Relaxed structures from a DFT study of these cases:
- atomic Si on the Al-terminated Al3Ta(110) surface; 1.4 Si atoms/nm²
- subsurface interstitial Si under the Al-terminated Al3Ta(110) surface; 1.4 Si atoms/nm²
- inward diffusion of Si at the Al-terminated Al3Ta(110) surface; 1.4 Si atoms/nm²
- outward diffusion of Si at the Al-terminated Al3Ta(110) surface; 1.4 Si atoms/nm²
- the transition state for diffusion of Si into the Al-terminated Al3Ta(110) surface; 1.4 Si atoms/nm²

They can include metastable forms, forms that only their symmetry keeps from distorting, and reference structures, such as a clean host or a free molecule. Many lattices were held, and may come from another functional. Learned potentials proposed many of the starting structures, and made any amorphous part.

A slab (42 Al, 1 Si and 12 Ta atoms), relaxed in rev-vdW-DF2 with the first 18 atoms held:
55
Lattice="8.5481 0 0 -4.2741 8.1571 0 0 0 24.4" pbc="T T F"
Al 2.137 1.359 5.5
Al 6.411 1.359 5.5
Al -2.137 4.079 5.5
Al 2.137 4.079 5.5
Al -2.137 6.798 5.5
Al 2.137 6.798 5.5
Ta 0 0 6.859
Al 4.274 0 6.859
Al 0 2.719 6.859
Ta 4.274 2.719 6.859
Ta 0 5.438 6.859
Al 4.274 5.438 6.859
Al 2.137 1.359 8.219
Al 6.411 1.359 8.219
Al -2.137 4.079 8.219
Al 2.137 4.079 8.219
Al -2.137 6.798 8.219
Al 2.137 6.798 8.219
Ta 4.274 0.001 9.613
Ta 0 2.718 9.613
Al 4.275 2.721 9.596
Al 0.002 5.438 9.563
Ta 4.274 5.438 9.61
Al -4.274 8.155 9.596
Al 2.143 4.079 10.939
Al 6.406 4.079 10.938
Al -2.142 6.797 10.938
Al 2.143 6.797 10.939
Al 2.137 1.359 10.953
Al 6.411 1.36 10.953
Al 4.275 0.009 12.323
Al 0.001 2.71 12.323
Ta 4.274 2.725 12.337
Ta 0 5.438 12.253
Al 4.276 5.438 12.328
Ta 4.274 8.151 12.337
Al 2.137 1.36 13.669
Al 6.411 1.36 13.669
Al 2.144 4.071 13.652
Al 6.405 4.07 13.651
Al -2.143 6.806 13.651
Al 2.144 6.806 13.651
Al 0.001 5.439 14.88
Ta 0 2.725 15.042
Ta 4.274 5.438 15.038
Ta 0 8.153 15.041
Al 0 0.023 15.268
Al 4.274 2.696 15.267
Al 2.137 1.359 16.334
Al 6.41 1.359 16.334
Al 2.159 4.086 16.339
Al 6.389 4.086 16.338
Al -2.159 6.788 16.338
Al 2.159 6.788 16.338
Si -0.001 5.428 17.348

A slab (42 Al, 1 Si and 12 Ta atoms), relaxed in rev-vdW-DF2 with the first 18 atoms held:
55
Lattice="8.5481 0 0 -4.2741 8.1571 0 0 0 24.4" pbc="T T F"
Al 2.137 1.359 5.5
Al 6.411 1.359 5.5
Al -2.137 4.079 5.5
Al 2.137 4.079 5.5
Al -2.137 6.798 5.5
Al 2.137 6.798 5.5
Ta 0 0 6.859
Al 4.274 0 6.859
Al 0 2.719 6.859
Ta 4.274 2.719 6.859
Ta 0 5.438 6.859
Al 4.274 5.438 6.859
Al 2.137 1.359 8.219
Al 6.411 1.359 8.219
Al -2.137 4.079 8.219
Al 2.137 4.079 8.219
Al -2.137 6.798 8.219
Al 2.137 6.798 8.219
Ta 4.274 0 9.604
Ta 0 2.719 9.604
Al 4.278 2.72 9.586
Al -0.004 5.438 9.59
Ta 4.277 5.438 9.605
Al -4.271 8.156 9.586
Al 2.138 1.36 10.938
Al 6.412 1.359 10.938
Al 2.14 4.08 10.938
Al 2.14 6.795 10.938
Al -2.137 4.081 10.962
Al -2.138 6.795 10.962
Ta 0.003 0.002 12.299
Al -0.003 2.724 12.311
Ta 4.277 2.716 12.299
Ta 0.004 5.438 12.31
Al 4.277 5.438 12.332
Al -0.004 8.152 12.311
Al 2.147 1.359 13.627
Al 6.421 1.359 13.627
Al 2.142 4.075 13.628
Al 2.142 6.8 13.628
Al 6.405 4.083 13.71
Al -2.143 6.793 13.71
Ta 4.283 0.013 15.004
Ta 0.008 2.706 15.004
Ta 4.274 5.438 15.057
Al 4.307 2.721 15.191
Al 0.009 5.438 15.217
Al -4.241 8.155 15.19
Al 6.427 1.32 16.279
Al 2.153 1.399 16.279
Al 2.141 4.07 16.266
Al 2.141 6.806 16.267
Al -1.999 4.011 16.461
Al -1.998 6.866 16.461
Si 4.975 5.439 17.69

A slab (42 Al, 1 Si and 12 Ta atoms), relaxed in rev-vdW-DF2 with the first 18 atoms held:
55
Lattice="8.5481 0 0 -4.2741 8.1571 0 0 0 24.4" pbc="T T F"
Al 2.137 1.359 5.5
Al 6.411 1.359 5.5
Al -2.137 4.079 5.5
Al 2.137 4.079 5.5
Al -2.137 6.798 5.5
Al 2.137 6.798 5.5
Ta 0 0 6.859
Al 4.274 0 6.859
Al 0 2.719 6.859
Ta 4.274 2.719 6.859
Ta 0 5.438 6.859
Al 4.274 5.438 6.859
Al 2.137 1.359 8.219
Al 6.411 1.359 8.219
Al -2.137 4.079 8.219
Al 2.137 4.079 8.219
Al -2.137 6.798 8.219
Al 2.137 6.798 8.219
Ta 4.274 0 9.614
Ta 0.001 2.719 9.61
Al 4.27 2.721 9.593
Al 0.002 5.439 9.574
Ta 4.274 5.438 9.609
Al -4.274 8.155 9.595
Al 2.136 1.36 10.949
Al 6.414 1.361 10.944
Al 2.142 4.081 10.944
Al 6.406 4.079 10.924
Al -2.143 6.796 10.942
Al 2.144 6.797 10.942
Al 4.274 0.007 12.319
Al 0.006 2.712 12.318
Ta 4.274 2.724 12.329
Ta 0 5.437 12.282
Al 4.275 5.439 12.332
Ta -4.272 8.154 12.333
Al 6.41 1.36 13.644
Al -2.136 4.08 13.61
Al 2.134 1.362 13.665
Al 2.142 4.075 13.662
Al -2.133 6.809 13.651
Al 2.149 6.809 13.654
Ta 4.28 0.011 15.027
Ta -0.03 2.734 15.019
Ta 4.305 5.43 15.038
Al 0.044 5.461 14.986
Al 0.009 0.006 15.279
Al 4.248 2.71 15.263
Si 6.411 4.073 16.174
Al 2.127 1.364 16.325
Al 6.394 1.372 16.293
Al -2.102 6.756 16.342
Al 2.152 6.775 16.336
Al 2.127 4.08 16.375
Al -0.107 5.147 17.674

A slab (42 Al, 1 Si and 12 Ta atoms), relaxed in rev-vdW-DF2 with the first 18 atoms held:
55
Lattice="8.5481 0 0 -4.2741 8.1571 0 0 0 24.4" pbc="T T F"
Al 2.137 1.359 5.5
Al 6.411 1.359 5.5
Al -2.137 4.079 5.5
Al 2.137 4.079 5.5
Al -2.137 6.798 5.5
Al 2.137 6.798 5.5
Ta 0 0 6.859
Al 4.274 0 6.859
Al 0 2.719 6.859
Ta 4.274 2.719 6.859
Ta 0 5.438 6.859
Al 4.274 5.438 6.859
Al 2.137 1.359 8.219
Al 6.411 1.359 8.219
Al -2.137 4.079 8.219
Al 2.137 4.079 8.219
Al -2.137 6.798 8.219
Al 2.137 6.798 8.219
Al 0.001 0 9.575
Ta 4.274 0 9.607
Ta 0 2.716 9.612
Al 4.274 2.718 9.591
Al 0 5.44 9.591
Ta 4.274 5.441 9.612
Al 2.141 1.358 10.941
Al 6.406 1.358 10.941
Al -2.137 4.079 10.948
Al 2.137 4.078 10.948
Al -2.133 6.799 10.941
Al 2.132 6.798 10.941
Ta 0 0 12.317
Al 4.274 0 12.315
Al -0.002 2.729 12.314
Ta 4.274 2.719 12.323
Ta -0.001 5.439 12.323
Al 4.272 5.428 12.314
Al 2.162 1.363 13.651
Al 6.387 1.362 13.651
Al 2.136 4.079 13.659
Al 6.41 4.079 13.659
Al -2.112 6.795 13.65
Al 2.113 6.797 13.651
Si 0.01 0 14.914
Ta 4.274 0.001 15.005
Ta -0.002 2.647 15.011
Ta 4.272 5.512 15.011
Al 4.274 2.751 15.253
Al 0 5.408 15.253
Al 2.173 1.343 16.338
Al 6.375 1.343 16.335
Al -2.138 4.08 16.309
Al 2.136 4.079 16.309
Al -2.101 6.817 16.338
Al 2.102 6.816 16.335
Al 8.545 0.003 17.502

A slab (42 Al, 1 Si and 12 Ta atoms), relaxed in rev-vdW-DF2 with the first 18 atoms held:
55
Lattice="8.5481 0 0 -4.2741 8.1571 0 0 0 24.4" pbc="T T F"
Al 2.137 1.359 5.5
Al 6.411 1.359 5.5
Al -2.137 4.079 5.5
Al 2.137 4.079 5.5
Al -2.137 6.798 5.5
Al 2.137 6.798 5.5
Ta 0 0 6.859
Al 4.274 0 6.859
Al 0 2.719 6.859
Ta 4.274 2.719 6.859
Ta 0 5.438 6.859
Al 4.274 5.438 6.859
Al 2.137 1.359 8.219
Al 6.411 1.359 8.219
Al -2.137 4.079 8.219
Al 2.137 4.079 8.219
Al -2.137 6.798 8.219
Al 2.137 6.798 8.219
Ta 4.276 0.026 9.627
Ta 0.001 2.693 9.627
Al 4.274 2.727 9.598
Al 0.004 5.438 9.578
Al 4.274 8.148 9.598
Ta 4.266 5.437 9.761
Al -2.023 3.951 10.845
Al -2.022 6.923 10.845
Al 2.035 3.958 10.851
Al 2.036 6.916 10.853
Al 2.133 1.363 11.007
Al 6.407 1.355 11.007
Al 4.265 0.061 12.385
Al -0.009 2.656 12.385
Ta 4.257 2.857 12.356
Ta 0.011 5.437 12.361
Si 3.098 5.435 12.401
Al 5.405 5.437 12.366
Ta 4.257 8.017 12.355
Al 2.125 1.354 13.717
Al 6.399 1.366 13.718
Al -2.025 3.971 13.927
Al 2.014 3.954 13.927
Al -2.027 6.905 13.927
Al 2.015 6.923 13.922
Ta 4.246 5.436 14.87
Ta 4.263 0.031 15.098
Ta -0.011 2.685 15.096
Al 4.266 2.747 15.38
Al -0.009 5.436 15.434
Al 4.266 8.126 15.377
Al 2.125 1.357 16.413
Al 6.401 1.358 16.413
Al 2.146 4.095 16.519
Al 6.382 4.1 16.527
Al -2.169 6.771 16.528
Al 2.146 6.774 16.517

A slab (42 Al, 1 Si and 12 Ta atoms), relaxed in rev-vdW-DF2 with the first 18 atoms held:
55
Lattice="8.5481 0 0 -4.2741 8.1571 0 0 0 24.4" pbc="T T F"
Al 2.137 1.359 5.5
Al 6.411 1.359 5.5
Al -2.137 4.079 5.5
Al 2.137 4.079 5.5
Al -2.137 6.798 5.5
Al 2.137 6.798 5.5
Ta 0 0 6.859
Al 4.274 0 6.859
Al 0 2.719 6.859
Ta 4.274 2.719 6.859
Ta 0 5.438 6.859
Al 4.274 5.438 6.859
Al 2.137 1.359 8.219
Al 6.411 1.359 8.219
Al -2.137 4.079 8.219
Al 2.137 4.079 8.219
Al -2.137 6.798 8.219
Al 2.137 6.798 8.219
Al 8.545 0 9.578
Ta 0 2.719 9.614
Al 4.274 2.717 9.59
Al 0.003 5.439 9.601
Ta 4.274 5.439 9.611
Ta 0.001 8.155 9.607
Al 2.137 1.361 10.938
Al 6.405 1.362 10.939
Al -2.132 4.077 10.947
Al 2.138 4.077 10.943
Al -2.131 6.799 10.935
Al 2.132 6.798 10.947
Al 4.241 0.017 12.303
Al 0 2.728 12.315
Ta 4.275 2.718 12.324
Al 4.31 5.417 12.294
Ta 4.245 8.132 12.295
Ta 0.034 5.467 12.352
Si 2.137 6.798 13.626
Al 2.142 1.371 13.651
Al 6.412 1.354 13.655
Al -2.131 4.076 13.663
Al 2.135 4.09 13.651
Al -2.128 6.79 13.658
Al 0.041 0.019 14.996
Ta 0.005 2.726 15.007
Ta 4.242 5.462 14.976
Ta 0.034 8.128 14.976
Al 4.282 2.723 15.25
Al -0.019 5.418 15.312
Al 2.158 1.343 16.337
Al 6.413 1.357 16.345
Al 2.144 4.064 16.296
Al 6.394 4.082 16.314
Al -2.136 6.809 16.348
Al 2.137 6.818 16.276
Al 8.54 0.005 17.665
